Relaxed structures: P-3m1 TiSe2(0001) on I4/mcm CuAl2(110)

13 cells of TiSe2(0001) on 7 of CuAl2(110), with [2-750] along [1-1-5]; the film is strained by +1.2% and −0.9% in the plane and +0.6% along its normal. The learned potential PET-MAD placed the film on the substrate, for up to three pairs of terminations. DFT then relaxed up to 6 Å on each side of the interface, with the rest of the substrate held and the rest of the film rigid, and the same atoms of each slab alone.

The strained slab of P-3m1 TiSe2(0001) alone (52 Se and 26 Ti atoms), relaxed in r2SCAN+rVV10:
78
Lattice="-11.9781 4.2355 0 -9.5824 -8.4711 0 0 0 22.4" pbc="T T F"
Se -9.862 -7.382 6.568
Se -13.363 -7.057 6.568
Se -7.836 -4.45 6.571
Se -11.336 -4.124 6.57
Se -14.837 -3.798 6.568
Se -18.339 -3.472 6.568
Se -2.307 -1.844 6.568
Se -5.808 -1.518 6.569
Se -9.31 -1.193 6.569
Se -12.811 -0.867 6.569
Se -16.313 -0.54 6.569
Se -7.283 1.739 6.567
Se -10.784 2.065 6.567
Ti -9.684 -5.336 8.09
Ti -13.187 -5.009 8.088
Ti -16.689 -4.685 8.085
Ti -20.188 -4.359 8.084
Ti -4.158 -2.728 8.089
Ti -7.66 -2.402 8.09
Ti -11.159 -2.078 8.091
Ti -14.659 -1.75 8.087
Ti -18.16 -1.424 8.092
Ti -2.129 0.203 8.087
Ti -5.63 0.528 8.087
Ti -9.133 0.855 8.088
Ti -12.635 1.181 8.087
Se -8.024 -6.526 9.604
Se -11.525 -6.2 9.603
Se -15.027 -5.873 9.602
Se -5.996 -3.592 9.605
Se -9.498 -3.266 9.606
Se -13.001 -2.941 9.604
Se -16.501 -2.616 9.603
Se -3.97 -0.66 9.603
Se -7.471 -0.334 9.603
Se -10.973 -0.008 9.603
Se -14.473 0.317 9.603
Se -8.945 2.923 9.602
Se -12.446 3.249 9.602
Se -9.87 -7.409 12.672
Se -13.371 -7.083 12.672
Se -7.843 -4.477 12.672
Se -11.344 -4.151 12.672
Se -14.845 -3.825 12.672
Se -18.346 -3.499 12.672
Se -2.314 -1.87 12.672
Se -5.815 -1.544 12.672
Se -9.317 -1.219 12.672
Se -12.818 -0.893 12.672
Se -16.319 -0.567 12.672
Se -7.29 1.714 12.672
Se -10.791 2.04 12.672
Ti -9.691 -5.362 14.191
Ti -13.192 -5.036 14.191
Ti -16.693 -4.711 14.191
Ti -20.195 -4.385 14.191
Ti -4.162 -2.756 14.191
Ti -7.664 -2.43 14.191
Ti -11.165 -2.104 14.191
Ti -14.666 -1.778 14.191
Ti -18.168 -1.453 14.191
Ti -2.135 0.177 14.191
Ti -5.637 0.502 14.191
Ti -9.138 0.828 14.191
Ti -12.639 1.154 14.191
Se -8.032 -6.558 15.705
Se -11.533 -6.232 15.705
Se -15.034 -5.906 15.705
Se -6.005 -3.626 15.705
Se -9.506 -3.3 15.705
Se -13.007 -2.974 15.705
Se -16.509 -2.648 15.705
Se -3.978 -0.693 15.705
Se -7.479 -0.368 15.705
Se -10.98 -0.042 15.705
Se -14.482 0.284 15.705
Se -8.953 2.891 15.705
Se -12.455 3.216 15.705

The interface (84 Al, 42 Cu, 52 Se and 26 Ti atoms), relaxed in r2SCAN+rVV10:
204
Lattice="-11.9781 4.2355 0 -9.5824 -8.4711 0 0 0 35.84" pbc="T T F"
Al -14.377 -6.35 6.827
Al -9.586 -6.35 6.827
Al -16.773 -2.114 6.827
Al -11.981 -2.114 6.827
Al -7.19 -2.114 6.827
Al -2.399 -2.114 6.827
Al -9.586 2.121 6.827
Cu -20.363 -4.234 7.266
Cu -17.966 -4.235 7.262
Cu -15.572 -4.234 7.266
Cu -13.175 -4.235 7.262
Cu -10.781 -4.234 7.266
Cu -8.384 -4.235 7.262
Cu -5.989 -4.234 7.266
Cu -15.571 0 7.262
Cu -13.176 0.002 7.266
Cu -10.78 0 7.262
Cu -8.385 0.002 7.266
Cu -5.988 0 7.262
Cu -3.594 0.002 7.266
Cu -1.197 0 7.262
Al -11.978 -6.352 7.975
Al -7.187 -6.352 7.975
Al -14.374 -2.116 7.975
Al -9.583 -2.116 7.975
Al -4.792 -2.116 7.975
Al -11.978 2.119 7.975
Al -7.187 2.119 7.975
Al -9.584 -7.717 9.368
Al -19.166 -4.982 9.367
Al -14.375 -4.982 9.367
Al -9.584 -4.982 9.367
Al -16.77 -3.481 9.368
Al -11.979 -3.481 9.368
Al -7.188 -3.481 9.368
Al -16.771 -0.746 9.367
Al -11.98 -0.746 9.367
Al -7.188 -0.746 9.367
Al -2.397 -0.746 9.367
Al -14.375 0.754 9.368
Al -9.584 0.754 9.368
Al -4.792 0.754 9.368
Al -11.978 -6.353 10.701
Al -7.186 -6.353 10.701
Al -14.373 -2.117 10.701
Al -9.582 -2.117 10.701
Al -4.791 -2.117 10.701
Al -11.978 2.118 10.701
Al -7.186 2.118 10.701
Cu -20.363 -4.236 11.454
Cu -17.967 -4.236 11.454
Cu -15.571 -4.236 11.454
Cu -13.176 -4.236 11.454
Cu -10.78 -4.236 11.454
Cu -8.385 -4.236 11.454
Cu -5.989 -4.236 11.454
Cu -15.571 0 11.454
Cu -13.176 0 11.454
Cu -10.78 0 11.454
Cu -8.385 0 11.454
Cu -5.989 0 11.454
Cu -3.593 0 11.454
Cu -1.198 0 11.454
Al -14.374 -6.353 12.223
Al -9.582 -6.353 12.223
Al -16.769 -2.118 12.223
Al -11.978 -2.118 12.223
Al -7.187 -2.118 12.223
Al -2.396 -2.118 12.223
Al -9.582 2.118 12.223
Al -16.763 -5.019 13.536
Al -11.982 -5.046 13.534
Al -7.164 -5.019 13.526
Al -19.175 -3.457 13.538
Al -14.37 -3.428 13.541
Al -9.588 -3.441 13.522
Al -4.775 -3.463 13.572
Al -4.79 -0.77 13.583
Al -14.353 -0.736 13.583
Al -9.585 -0.749 13.583
Al -2.414 0.737 13.586
Al -11.971 0.779 13.577
Al -7.188 0.763 13.571
Al -11.986 3.468 13.582
Al -14.387 -6.373 14.879
Al -9.603 -6.365 14.852
Al -16.728 -2.099 14.863
Al -11.968 -2.088 14.883
Al -7.168 -2.112 14.894
Al -2.398 -2.106 14.925
Al -9.586 2.133 14.896
Cu -17.952 -4.212 15.625
Cu -15.568 -4.226 15.639
Cu -13.174 -4.24 15.628
Cu -10.773 -4.239 15.615
Cu -8.383 -4.245 15.58
Cu -5.968 -4.269 15.653
Cu -20.362 -4.194 15.668
Cu -13.156 0.042 15.745
Cu -10.765 0.015 15.745
Cu -8.386 0.014 15.748
Cu -6.008 0.01 15.703
Cu -15.538 0.019 15.758
Cu -3.616 -0.024 15.776
Cu -1.217 0.005 15.752
Al -12.001 -6.325 16.47
Al -7.176 -6.341 16.464
Al -14.338 -2.14 16.507
Al -9.57 -2.146 16.5
Al -4.854 -2.145 16.574
Al -11.923 2.168 16.564
Al -7.188 2.161 16.552
Al -9.582 -7.537 17.712
Al -14.347 -5.048 17.688
Al -9.58 -4.964 17.675
Al -19.167 -4.897 17.73
Al -16.741 -3.463 17.704
Al -7.185 -3.547 17.679
Al -11.978 -3.421 17.655
Al -16.752 -0.885 17.735
Al -7.208 -0.936 17.762
Al -11.926 -0.831 17.782
Al -2.43 -0.787 17.844
Al -4.893 0.829 17.791
Al -9.534 0.963 17.777
Al -14.301 0.774 17.904
Se -13.149 -4.267 19.915
Se -20.16 -3.713 19.928
Se -11.696 -7.685 19.989
Se -6.17 -4.789 19.955
Se -14.64 -0.92 20.026
Se -9.66 -4.539 20.096
Se -16.662 -3.982 20.128
Se -4.144 -1.981 20.175
Se -7.624 -1.568 20.215
Se -11.148 -1.243 20.169
Se -5.614 1.172 20.214
Se -12.591 1.837 20.172
Se -9.107 1.467 20.253
Ti -7.963 -5.773 21.575
Ti -11.489 -5.561 21.565
Ti -13.031 -2.127 21.645
Ti -16.449 -1.828 21.62
Ti -14.964 -5.208 21.663
Ti -18.501 -4.894 21.688
Ti -5.948 -2.818 21.723
Ti -9.509 -2.486 21.701
Ti -0.474 -0.38 21.652
Ti -14.487 1.064 21.737
Ti -3.942 -0.019 21.757
Ti -11.014 0.727 21.831
Ti -7.452 0.35 21.869
Se -9.822 -6.699 23.024
Se -11.386 -3.483 23.044
Se -13.3 -6.342 23.136
Se -7.853 -3.791 23.11
Se -14.852 -3.099 23.087
Se -18.339 -2.764 23.055
Se -2.257 -1.142 23.243
Se -12.85 -0.21 23.248
Se -16.331 0.129 23.193
Se -7.237 2.497 23.202
Se -10.764 2.81 23.218
Se -5.763 -0.837 23.296
Se -9.322 -0.527 23.29
Se -11.698 -7.569 26.189
Se -6.17 -4.963 26.189
Se -9.671 -4.637 26.189
Se -13.173 -4.311 26.189
Se -16.674 -3.985 26.189
Se -20.175 -3.66 26.189
Se -4.143 -2.031 26.189
Se -7.644 -1.705 26.189
Se -11.146 -1.379 26.189
Se -14.647 -1.053 26.189
Se -5.617 1.228 26.189
Se -9.119 1.553 26.189
Se -12.62 1.879 26.189
Ti -8.018 -5.848 27.708
Ti -11.52 -5.523 27.708
Ti -15.021 -5.197 27.708
Ti -18.522 -4.871 27.708
Ti -5.991 -2.916 27.708
Ti -9.493 -2.59 27.708
Ti -12.994 -2.265 27.708
Ti -16.495 -1.939 27.708
Ti -0.463 -0.31 27.708
Ti -3.964 0.016 27.708
Ti -7.466 0.342 27.708
Ti -10.967 0.668 27.708
Ti -14.468 0.994 27.708
Se -9.861 -6.718 29.222
Se -13.362 -6.392 29.222
Se -7.834 -3.786 29.222
Se -11.335 -3.46 29.222
Se -14.836 -3.134 29.222
Se -18.337 -2.808 29.222
Se -2.305 -1.18 29.222
Se -5.807 -0.854 29.222
Se -9.308 -0.528 29.222
Se -12.809 -0.202 29.222
Se -16.311 0.124 29.222
Se -7.281 2.404 29.222
Se -10.782 2.73 29.222
